Relaxed structures from a DFT study of these cases:
- C on Si's site with added H near the interface of SiO2 on Si(001)
- C on Si's site near the interface of SiO2 on Si(001)

They can include metastable forms and reference structures, such as a clean host or a free molecule. Learned potentials proposed many of the starting structures, and made any amorphous part.

A periodic cell (CH7O86Si165, charge -2, net moment 1 μB), relaxed in r2SCAN:
259
Lattice="12.1738 0 0 0 12.1738 0 -0.3008 0.1299 29.8115" pbc="T T T"
O 5.993 6.053 0.096
Si 9.373 11.236 0.111
O 3.832 1.372 0.203
Si 2.474 8.936 0.412
O 10.431 10.077 0.479
Si 2.282 0.909 0.554
Si 4.504 5.542 0.648
Si 11.745 7.662 0.634
Si 7.131 10.552 0.639
Si 5.307 1.902 0.709
Si 7.476 6.598 0.688
Si 11.924 3.887 0.75
Si 9.574 3.27 0.896
O 9.891 0.303 0.993
Si 2.34 10.965 1.692
Si 3.536 7.327 1.833
Si 6.13 0.062 1.942
Si 7.218 8.573 1.942
Si 10.924 9.413 1.927
Si 1.138 2.413 1.965
Si 8.43 4.944 2.05
Si 12.12 5.854 1.987
Si 4.838 3.721 2.076
Si 9.677 1.38 2.217
Si 0.529 10.39 3.171
Si 4.191 11.534 3.164
Si 2.941 3.113 3.329
Si 1.779 6.623 3.265
Si 5.343 7.987 3.256
Si 9.058 9.073 3.34
Si 7.83 0.666 3.445
Si 6.658 4.263 3.429
Si 10.268 5.531 3.397
Si 11.596 1.757 3.456
Si 3.566 1.194 4.582
Si 1.143 8.525 4.557
Si 10.898 3.653 4.702
Si 2.382 4.895 4.735
Si 6.011 6.16 4.665
Si 4.776 9.778 4.658
Si 8.457 10.938 4.687
Si -0.033 12.081 4.732
Si 7.223 2.454 4.809
Si 9.668 7.321 4.773
Si 1.796 0.575 6.031
Si 11.539 7.945 6.037
Si 2.949 9.124 5.998
Si 6.622 10.336 6.05
Si 5.355 1.79 6.05
Si 9.088 3.048 6.096
Si 0.539 4.279 6.065
Si 4.219 5.5 6.06
Si 7.82 6.713 6.088
Si 10.278 11.528 6.066
Si 9.685 1.2 7.417
Si 1.155 2.418 7.377
Si 4.798 3.641 7.394
Si 8.459 4.879 7.434
Si -0.054 6.111 7.41
Si 3.589 7.323 7.402
Si 10.893 9.725 7.442
Si 2.373 10.934 7.399
Si 5.999 12.153 7.426
Si 7.238 8.533 7.455
Si 2.973 3.023 8.74
Si 7.846 0.605 8.767
Si 11.509 1.829 8.767
Si 6.627 4.236 8.767
Si 10.293 5.503 8.783
Si 1.77 6.694 8.77
Si 5.408 7.909 8.796
Si 9.084 9.106 8.833
Si 0.544 10.363 8.775
Si 4.174 11.514 8.794
Si 3.562 1.2 10.121
Si 7.26 2.435 10.145
Si 10.918 3.671 10.13
Si 2.395 4.841 10.108
Si 6.037 6.062 10.139
Si 1.133 8.521 10.116
Si 8.446 10.965 10.145
Si -0.073 12.19 10.139
Si 9.705 7.271 10.222
Si 4.761 9.695 10.192
Si 1.746 0.592 11.514
Si 5.406 1.806 11.454
Si 9.091 3.098 11.505
Si 0.597 4.231 11.488
Si 4.214 5.435 11.484
Si 7.839 6.661 11.548
Si 2.917 9.027 11.541
Si 6.604 10.358 11.495
Si 10.272 11.59 11.499
Si 11.577 7.86 11.563
Si 4.858 3.615 12.836
Si 7.121 8.505 12.83
Si 10.836 9.725 12.818
Si 2.285 10.892 12.828
Si 5.976 12.192 12.846
Si 9.702 1.286 12.854
Si 1.196 2.431 12.904
Si 0.259 6.054 12.914
Si 3.393 7.114 12.895
Si 8.553 4.893 12.97
C 1.925 6.333 13.886
Si 8.954 9.166 14.146
Si 7.817 0.744 14.155
Si 10.507 5.6 14.25
Si 5.245 7.926 14.177
Si 0.448 10.326 14.199
Si 4.101 11.546 14.155
Si 11.499 1.916 14.274
Si 3.066 3.045 14.256
Si 6.619 4.238 14.288
H 1.597 7.181 14.553
Si 2.403 5.068 15.28
Si 8.327 11.058 15.423
Si 5.967 6.165 15.507
Si 9.768 7.458 15.527
Si -0.151 12.148 15.483
Si 3.561 1.151 15.614
Si 4.661 9.751 15.58
Si 7.152 2.387 15.748
Si 10.926 3.748 15.664
Si 0.898 8.705 15.8
Si 7.945 6.598 16.65
Si 6.382 10.901 16.742
Si 1.755 0.187 16.824
Si 0.704 4.473 16.826
Si 10.164 11.509 16.783
Si 8.883 3.562 16.884
Si 4.126 5.711 16.874
Si 2.71 9.499 16.941
Si 5.518 1.04 16.971
O 8.267 5.064 17.146
Si 11.158 8.672 17.067
O 10.445 10.073 17.539
O 2.478 11.04 17.482
H 4.378 4.427 17.601
O 0.376 5.885 17.577
H 9.864 0.359 17.822
O 7.828 7.617 17.929
O 1.271 3.538 18.066
O 1.172 0.943 18.154
O 6.852 10.164 18.157
O 3.024 8.578 18.297
O 9.219 3.12 18.438
O 11.286 7.923 18.529
Si 4.073 7.379 18.627
Si 11.685 6.4 18.831
Si 7 8.684 18.798
Si 1.614 2.246 18.975
O 10.357 5.498 18.954
O 5.511 8.074 18.959
Si 4.628 1.358 19.176
O 3.214 2.194 19.251
Si 9.636 4.201 19.573
O 4.382 12.047 19.834
O 3.686 6.731 20.106
O 5.648 2.162 20.163
O 0.398 6.303 20.169
O 7.801 8.842 20.198
O 0.774 2.185 20.371
O 8.366 4.709 20.408
O 10.691 3.493 20.54
H 2.149 11.051 20.56
O 6.038 5.741 20.793
H 2.356 8.001 21.034
Si 3.475 11.424 21.04
O 10.62 0.925 21.099
O 8.02 1.497 21.069
Si 11.534 2.282 21.146
O 8.742 11.17 21.108
Si 4.671 6.39 21.361
Si 6.563 2.05 21.485
Si 7.245 4.956 21.512
Si 8.12 9.727 21.508
Si 9.144 0.47 21.616
Si 0.526 6.931 21.642
O 1.701 8.034 21.74
O 4.199 10.131 21.696
O 6.731 3.536 22.108
O 11.306 7.632 22.053
O 3.338 0.377 22.205
O 5.051 7.73 22.178
O 3.976 5.281 22.316
O 6.726 9.859 22.313
O 9.193 9.049 22.494
O 5.868 1.093 22.61
O 0.781 5.677 22.635
Si 5.24 9.284 22.578
O 11.783 2.683 22.701
O 7.755 5.857 22.763
O 3.913 2.708 23.149
O 9.067 0.544 23.237
Si 4.345 1.157 23.19
O 9.955 4.587 23.203
Si 10.377 8.241 23.207
Si 3.873 4.255 23.561
Si 10.998 3.528 23.838
Si 8.934 5.662 23.855
O 9.713 7.054 24.1
Si 1.078 5.311 24.169
O 11.279 9.15 24.21
O 4.998 9.44 24.185
O 2.452 4.493 24.282
O 11.327 0.25 24.447
Si 9.871 0.936 24.573
O 4.261 0.474 24.668
O 10.108 2.525 24.739
O -0.099 4.34 24.732
O 5.044 4.53 24.656
O 1.159 6.672 25.021
O 1.718 11.993 24.956
O 4.802 7.063 25.119
O 8.372 5.113 25.259
Si 5.443 8.512 25.441
O 7.069 8.488 25.598
Si 0.241 12.159 25.599
Si 4.942 5.628 25.844
Si 11.184 9.375 25.822
Si 3.109 12.282 25.75
O 9.089 0.425 25.871
O 9.595 9.418 26.097
O -0.235 10.749 26.28
Si 1.133 7.377 26.473
O 2.273 8.527 26.495
O 0.335 1.313 26.564
O 11.876 8.134 26.619
Si 8.078 9.256 26.62
O 2.928 1.396 26.725
Si 7.741 5.078 26.741
O 3.672 5.253 26.747
O 6.273 5.753 26.739
O 3.333 11.006 26.714
O 7.466 10.748 26.797
O 4.83 8.975 26.872
O 7.442 3.558 27.183
Si 8.299 12.087 27.168
Si 3.336 9.482 27.256
Si 1.577 1.921 27.464
O 1.764 3.545 27.61
O 1.392 6.206 27.581
O 7.294 1.038 27.722
O 8.73 5.878 27.746
Si 2.487 5.005 27.811
O 8.171 8.463 28.021
O 9.334 11.711 28.349
Si 7.293 2.508 28.399
Si 8.744 7.144 28.799
O 3.026 9.382 28.839
O 1.294 1.198 28.884
H -0.148 4.246 29.149
O 5.901 2.578 29.236
H 6.046 10.474 29.202
O 8.572 2.793 29.332
O 3.181 5.155 29.264
O 10.281 7.414 29.308
O 0.682 8.44 29.796

A periodic cell (CH7O86Si165, charge -1), relaxed in r2SCAN:
259
Lattice="12.1738 0 0 0 12.1738 0 -0.3008 0.1299 29.8115" pbc="T T T"
O 0.987 8.341 0.001
O 6.001 6.083 0.108
Si 9.386 11.262 0.113
O 3.845 1.398 0.21
Si 2.483 8.959 0.414
Si 2.296 0.931 0.548
O 10.457 10.115 0.486
Si 4.512 5.563 0.646
Si 11.746 7.692 0.634
Si 7.145 10.579 0.642
Si 5.319 1.933 0.712
Si 11.942 3.922 0.736
Si 7.488 6.633 0.683
Si 9.594 3.303 0.9
O 9.898 0.337 0.99
Si 2.358 10.991 1.694
Si 3.548 7.352 1.831
Si 6.147 0.093 1.938
Si 1.154 2.445 1.949
Si 7.237 8.604 1.947
Si 10.94 9.449 1.931
Si 8.45 4.986 2.039
Si 12.134 5.884 1.981
Si 4.853 3.749 2.08
Si 9.694 1.409 2.218
Si 0.548 10.428 3.177
Si 4.209 11.571 3.164
Si 2.95 3.151 3.324
Si 1.794 6.654 3.266
Si 5.357 8.022 3.252
Si 9.078 9.114 3.343
Si 7.842 0.706 3.442
Si 11.62 1.789 3.445
Si 6.681 4.306 3.412
Si 10.286 5.569 3.391
Si 3.577 1.234 4.575
Si 1.16 8.561 4.555
Si 4.792 9.814 4.648
Si 10.925 3.688 4.688
Si 2.398 4.931 4.73
Si 6.028 6.194 4.655
Si 8.484 10.985 4.687
Si -0.015 12.125 4.734
Si 7.248 2.509 4.788
Si 9.693 7.359 4.765
Si 1.809 0.624 6.036
Si 5.373 1.867 6.013
Si 11.558 7.984 6.034
Si 2.964 9.17 5.987
Si 6.643 10.38 6.028
Si 9.119 3.086 6.072
Si 0.557 4.321 6.058
Si 4.233 5.544 6.05
Si 7.845 6.749 6.066
Si 10.301 11.581 6.076
Si 6.034 0.06 7.358
Si 9.716 1.266 7.428
Si 1.177 2.474 7.388
Si 4.807 3.692 7.392
Si 8.492 4.91 7.403
Si -0.033 6.15 7.407
Si 3.601 7.369 7.392
Si 7.26 8.566 7.429
Si 10.918 9.769 7.436
Si 2.39 10.98 7.395
Si 7.857 0.656 8.74
Si 6.663 4.276 8.724
Si 4.225 11.622 8.716
Si 11.538 1.905 8.793
Si 2.98 3.104 8.766
Si 10.314 5.536 8.77
Si 1.786 6.744 8.77
Si 5.43 7.955 8.768
Si 9.102 9.138 8.812
Si 0.565 10.396 8.782
Si -0.049 0.065 10.127
Si 3.582 1.256 10.101
Si 7.249 2.474 10.114
Si 2.401 4.926 10.148
Si 6.05 6.086 10.091
Si 1.163 8.558 10.134
Si 4.833 9.821 10.068
Si 8.466 11.008 10.103
Si 10.95 3.753 10.18
Si 9.721 7.295 10.198
Si 3.041 9.171 11.387
Si 1.766 0.651 11.498
Si 5.4 1.872 11.46
Si 9.072 3.115 11.473
Si 4.249 5.533 11.469
Si 7.844 6.689 11.504
Si 6.636 10.412 11.455
Si 10.284 11.628 11.461
Si 0.616 4.373 11.59
Si 11.571 7.887 11.569
Si 3.713 7.412 12.688
Si 6.002 0.06 12.824
Si 9.669 1.293 12.816
Si 4.769 3.673 12.841
Si 7.249 8.574 12.78
Si 10.874 9.771 12.775
Si 2.352 10.929 12.765
Si 1.177 2.481 12.886
Si 8.415 4.862 12.918
Si 0.045 6.137 13.102
H 2.164 6.932 13.898
Si 5.426 8.008 14.093
Si 9.034 9.208 14.118
Si 0.552 10.195 14.103
Si 4.134 11.586 14.125
Si 7.825 0.742 14.171
Si 11.485 1.866 14.198
Si 10.299 5.477 14.219
Si 2.966 3.141 14.286
Si 6.533 4.237 14.277
C 1.285 6.573 14.533
Si 9.649 7.374 15.447
Si -0.111 12.087 15.371
Si 2.187 5.111 15.47
Si 5.9 6.187 15.466
Si 0.987 8.239 15.502
Si 4.745 9.762 15.507
Si 8.353 11.052 15.452
Si 3.535 1.151 15.617
Si 10.839 3.649 15.644
Si 7.095 2.388 15.739
Si 7.86 6.574 16.653
Si 2.772 9.217 16.718
Si 10.29 11.39 16.709
Si 6.391 10.903 16.765
Si 1.742 12.216 16.759
Si 8.812 3.533 16.891
Si 0.585 4.269 16.906
Si 4.086 5.667 16.864
Si 11.224 8.388 16.878
Si 5.491 1.035 16.981
O 8.237 5.053 17.138
O 2.187 10.686 17.132
O 10.771 9.911 17.226
H 4.415 4.34 17.474
O 0.302 5.663 17.693
H 10.093 0.094 17.895
O 7.799 7.602 17.925
O 1.049 3.212 18.064
O 1.328 0.625 18.232
O 3.027 8.444 18.166
O 6.825 10.14 18.175
O 9.158 3.092 18.437
O 11.31 7.808 18.41
Si 4.08 7.288 18.625
Si 6.97 8.657 18.811
Si 11.623 6.309 18.887
Si 1.578 2.015 19.003
O 5.486 8.037 18.966
O 10.248 5.494 19.059
Si 4.593 1.335 19.189
O 3.177 2.169 19.255
Si 9.595 4.128 19.608
O 4.318 12.01 19.804
O 3.664 6.688 20.111
O 5.61 2.124 20.185
O 0.348 6.29 20.211
O 7.779 8.805 20.207
O 0.745 1.953 20.397
O 10.727 3.399 20.466
O 8.331 4.564 20.485
H 2.111 10.999 20.569
O 6.024 5.713 20.808
Si 3.437 11.389 21.039
O 10.56 0.859 21.139
O 7.986 1.502 21.116
H 2.358 7.949 21.052
O 8.649 11.156 21.096
Si 11.51 2.185 21.151
Si 4.648 6.35 21.375
Si 6.515 2.026 21.518
Si 8.082 9.699 21.517
Si 9.077 0.432 21.646
Si 7.203 4.905 21.557
Si 0.508 6.926 21.677
O 1.696 8.016 21.749
O 4.18 10.106 21.687
O 11.3 7.648 22.077
O 3.304 0.352 22.194
O 6.64 3.509 22.161
O 5.004 7.697 22.187
O 3.954 5.239 22.323
O 6.695 9.802 22.33
O 9.186 9.063 22.495
O 5.827 1.047 22.623
Si 5.2 9.251 22.585
O 11.761 2.659 22.682
O 0.762 5.669 22.664
O 7.73 5.825 22.785
Si 4.303 1.123 23.195
O 3.874 2.675 23.172
O 9.965 4.604 23.181
Si 10.361 8.254 23.224
O 9.011 0.47 23.267
Si 3.851 4.224 23.58
Si 10.978 3.513 23.814
Si 8.933 5.657 23.855
O 9.685 7.063 24.1
Si 1.055 5.287 24.194
O 11.264 9.157 24.23
O 4.954 9.422 24.188
O 2.437 4.483 24.308
O 11.293 0.255 24.464
Si 9.829 0.925 24.574
O 4.228 0.436 24.668
O 10.048 2.521 24.686
O -0.116 4.295 24.732
O 5.026 4.507 24.669
O 1.681 11.995 24.965
O 1.117 6.645 25.053
O 4.804 7.048 25.122
O 8.398 5.103 25.267
Si 5.423 8.505 25.443
O 7.05 8.505 25.599
Si 0.209 12.168 25.614
Si 4.941 5.615 25.848
Si 11.167 9.383 25.84
Si 3.076 12.272 25.755
O 9.061 0.455 25.894
O 9.575 9.433 26.102
O -0.26 10.759 26.304
Si 1.109 7.373 26.493
O 2.252 8.519 26.503
O 0.313 1.325 26.577
O 11.856 8.141 26.641
Si 8.058 9.273 26.62
O 2.911 1.397 26.719
Si 7.754 5.078 26.742
O 6.279 5.737 26.734
O 3.301 11.002 26.723
O 3.671 5.261 26.763
O 7.447 10.763 26.813
O 4.811 8.97 26.872
O 7.471 3.557 27.189
Si 8.282 12.099 27.186
Si 3.318 9.477 27.254
Si 1.566 1.93 27.462
O 1.762 3.552 27.621
O 1.384 6.211 27.61
O 7.287 1.043 27.772
Si 2.484 5.012 27.822
O 8.732 5.893 27.751
O 8.159 8.479 28.022
Si 7.308 2.526 28.415
O 9.336 11.719 28.351
Si 8.745 7.166 28.793
O 3.028 9.387 28.843
O 1.298 1.205 28.887
H -0.139 4.288 29.136
H 6.056 10.493 29.209
O 5.917 2.626 29.253
O 8.589 2.816 29.348
O 3.183 5.164 29.277
O 10.278 7.444 29.316

A periodic cell (CH7O86Si165, charge -1), relaxed in r2SCAN:
259
Lattice="12.1738 0 0 0 12.1738 0 -0.3008 0.1299 29.8115" pbc="T T T"
O 0.97 8.328 0.009
O 5.98 6.07 0.11
Si 9.361 11.256 0.11
O 3.82 1.389 0.22
Si 2.467 8.952 0.412
Si 2.269 0.925 0.549
O 10.42 10.098 0.485
Si 4.491 5.551 0.649
Si 11.729 7.682 0.643
Si 7.118 10.568 0.636
Si 5.3 1.92 0.71
Si 11.912 3.91 0.748
Si 7.468 6.615 0.684
Si 9.564 3.286 0.907
O 9.87 0.316 1.009
Si 2.328 10.982 1.694
Si 3.521 7.338 1.833
Si 6.118 0.077 1.941
Si 7.209 8.59 1.944
Si 10.907 9.438 1.933
Si 1.117 2.43 1.963
Si 12.099 5.872 1.996
Si 4.826 3.734 2.083
Si 8.413 4.962 2.052
Si 9.661 1.394 2.23
Si 0.516 10.416 3.177
Si 4.177 11.556 3.166
Si 2.921 3.136 3.331
Si 1.765 6.64 3.271
Si 5.329 8.005 3.254
Si 9.043 9.096 3.349
Si 6.642 4.278 3.433
Si 10.246 5.553 3.405
Si 7.808 0.686 3.454
Si 11.58 1.778 3.465
Si 3.542 1.215 4.584
Si 1.122 8.546 4.559
Si 4.753 9.796 4.649
Si 10.87 3.675 4.715
Si 2.359 4.914 4.737
Si 5.99 6.175 4.664
Si 8.443 10.963 4.698
Si 12.123 12.104 4.741
Si 7.198 2.471 4.816
Si 9.646 7.341 4.779
Si 1.775 0.602 6.04
Si 11.517 7.967 6.037
Si 2.927 9.15 5.992
Si 6.596 10.358 6.04
Si 5.324 1.817 6.054
Si 9.056 3.072 6.108
Si 0.515 4.303 6.068
Si 4.194 5.524 6.058
Si 7.795 6.732 6.087
Si 10.263 11.56 6.08
Si 9.671 1.238 7.437
Si 1.134 2.448 7.39
Si 4.764 3.669 7.402
Si 8.415 4.901 7.449
Si 12.093 6.134 7.416
Si 3.556 7.347 7.402
Si 7.2 8.55 7.448
Si 10.874 9.748 7.443
Si 2.35 10.956 7.405
Si 5.966 12.168 7.419
Si 7.813 0.627 8.752
Si 11.496 1.881 8.795
Si 2.946 3.064 8.76
Si 6.574 4.273 8.791
Si 10.263 5.521 8.781
Si 1.741 6.726 8.777
Si 5.371 7.934 8.799
Si 9.048 9.128 8.809
Si 0.525 10.379 8.782
Si 4.152 11.526 8.803
Si -0.087 0.043 10.13
Si 3.555 1.228 10.11
Si 7.222 2.45 10.124
Si 2.365 4.889 10.126
Si 1.123 8.548 10.137
Si 8.411 10.982 10.121
Si 10.917 3.733 10.178
Si 5.941 6.094 10.172
Si 9.646 7.289 10.19
Si 4.716 9.701 10.203
Si 1.734 0.645 11.489
Si 5.391 1.828 11.464
Si 9.049 3.103 11.474
Si 7.789 6.671 11.524
Si 11.504 7.901 11.518
Si 6.578 10.369 11.476
Si 10.238 11.617 11.465
Si 0.598 4.351 11.567
Si 4.117 5.49 11.57
Si 2.91 8.994 11.592
Si 9.664 1.293 12.822
Si 7.112 8.52 12.809
Si 10.8 9.755 12.774
Si 2.309 10.93 12.758
Si 5.983 12.201 12.841
Si 1.195 2.476 12.889
Si 4.795 3.615 12.855
Si 8.46 4.868 12.924
Si 0.154 6.216 13.004
Si 3.302 7.097 13.158
Si 8.945 9.165 14.12
Si 0.493 10.267 14.084
Si 4.111 11.55 14.131
Si 7.825 0.724 14.173
Si 11.486 1.911 14.187
Si 10.399 5.52 14.171
H 3.726 5.712 14.197
C 1.602 6.76 14.195
Si 5.285 7.937 14.196
Si 3.014 3.055 14.3
Si 6.57 4.233 14.289
Si 2.462 5.227 15.242
Si 1.126 8.298 15.33
Si 9.689 7.366 15.426
Si -0.114 12.151 15.372
Si 5.958 6.154 15.537
Si 8.368 11.036 15.453
Si 3.555 1.1 15.63
Si 10.92 3.721 15.622
Si 4.766 9.783 15.552
Si 7.142 2.385 15.743
Si 0.775 4.381 16.74
Si 7.927 6.573 16.677
Si 2.795 9.249 16.723
Si 10.324 11.366 16.693
Si 11.344 8.362 16.757
Si 6.431 10.92 16.782
Si 1.742 12.217 16.768
Si 8.891 3.542 16.871
Si 5.524 1.041 16.98
Si 4.168 5.63 16.95
O 10.902 9.889 17.098
O 8.29 5.047 17.159
O 2.132 10.677 17.164
H 4.447 4.331 17.639
O 0.517 5.707 17.653
O 1.244 3.254 17.858
O 7.843 7.611 17.941
H 10.096 12.156 17.933
O 3.033 8.431 18.145
O 1.329 0.67 18.222
O 6.88 10.157 18.185
O 11.435 7.807 18.299
O 9.245 3.093 18.417
Si 4.111 7.306 18.633
Si 11.76 6.32 18.806
Si 7.007 8.67 18.819
Si 1.624 2.094 18.913
O 10.397 5.474 18.931
O 5.508 8.084 18.959
Si 4.624 1.342 19.18
O 3.215 2.179 19.242
Si 9.653 4.185 19.552
O 4.351 12.016 19.798
O 3.694 6.749 20.138
O 5.639 2.131 20.178
O 0.403 6.332 20.183
O 7.804 8.815 20.222
O 0.744 2.117 20.285
O 8.379 4.708 20.372
O 10.696 3.473 20.526
H 2.139 11.034 20.581
O 6.056 5.752 20.788
Si 3.472 11.412 21.041
O 10.614 0.901 21.089
O 8.021 1.479 21.066
Si 11.537 2.25 21.113
H 2.392 7.984 21.078
O 8.743 11.149 21.097
Si 4.694 6.391 21.381
Si 6.57 2.042 21.491
Si 7.268 4.955 21.492
Si 8.12 9.716 21.525
Si 9.141 0.448 21.612
Si 0.534 6.954 21.658
O 4.203 10.124 21.697
O 1.71 8.054 21.756
O 6.749 3.537 22.085
O 11.315 7.657 22.062
O 3.361 0.382 22.19
O 5.071 7.728 22.201
O 4.004 5.274 22.325
O 6.726 9.866 22.324
O 9.189 9.049 22.521
O 5.882 1.1 22.631
O 0.791 5.69 22.639
Si 5.242 9.287 22.591
O 11.811 2.667 22.661
O 7.786 5.848 22.746
O 9.065 0.512 23.233
Si 4.353 1.157 23.195
O 3.915 2.707 23.163
O 9.982 4.583 23.185
Si 10.383 8.244 23.225
Si 3.888 4.254 23.573
Si 11.023 3.51 23.802
Si 8.958 5.65 23.845
O 9.73 7.043 24.106
Si 1.085 5.31 24.17
O 11.28 9.153 24.231
O 4.993 9.447 24.196
O 2.47 4.515 24.292
O 11.322 0.23 24.45
Si 9.869 0.925 24.561
O 4.257 0.468 24.669
O 10.119 2.514 24.697
O -0.077 4.31 24.711
O 5.057 4.528 24.67
O 1.138 6.665 25.034
O 1.713 11.992 24.959
O 4.801 7.066 25.128
O 8.387 5.103 25.25
Si 5.439 8.517 25.45
O 7.066 8.499 25.607
Si 0.237 12.156 25.604
Si 11.184 9.38 25.84
Si 3.104 12.282 25.751
O 9.083 0.447 25.872
Si 4.95 5.632 25.851
O 9.593 9.427 26.114
O -0.234 10.752 26.301
Si 1.126 7.378 26.48
O 2.268 8.528 26.497
O 0.329 1.316 26.562
O 11.872 8.138 26.642
Si 8.073 9.271 26.625
O 2.924 1.398 26.726
Si 7.754 5.087 26.731
O 6.288 5.763 26.737
O 3.327 11.01 26.721
O 3.686 5.255 26.766
O 7.464 10.764 26.804
O 4.825 8.977 26.882
O 7.456 3.572 27.193
Si 8.294 12.106 27.167
Si 3.329 9.485 27.255
Si 1.571 1.928 27.456
O 1.761 3.551 27.61
O 1.397 6.212 27.593
O 7.289 1.052 27.733
O 8.738 5.896 27.739
Si 2.488 5.008 27.812
O 8.159 8.483 28.032
Si 7.292 2.523 28.404
O 9.329 11.735 28.355
Si 8.737 7.158 28.793
O 3.015 9.39 28.842
O 1.285 1.213 28.884
H -0.162 4.276 29.149
O 5.9 2.599 29.245
H 6.026 10.484 29.206
O 8.568 2.802 29.35
O 3.17 5.152 29.276
O 10.267 7.431 29.323
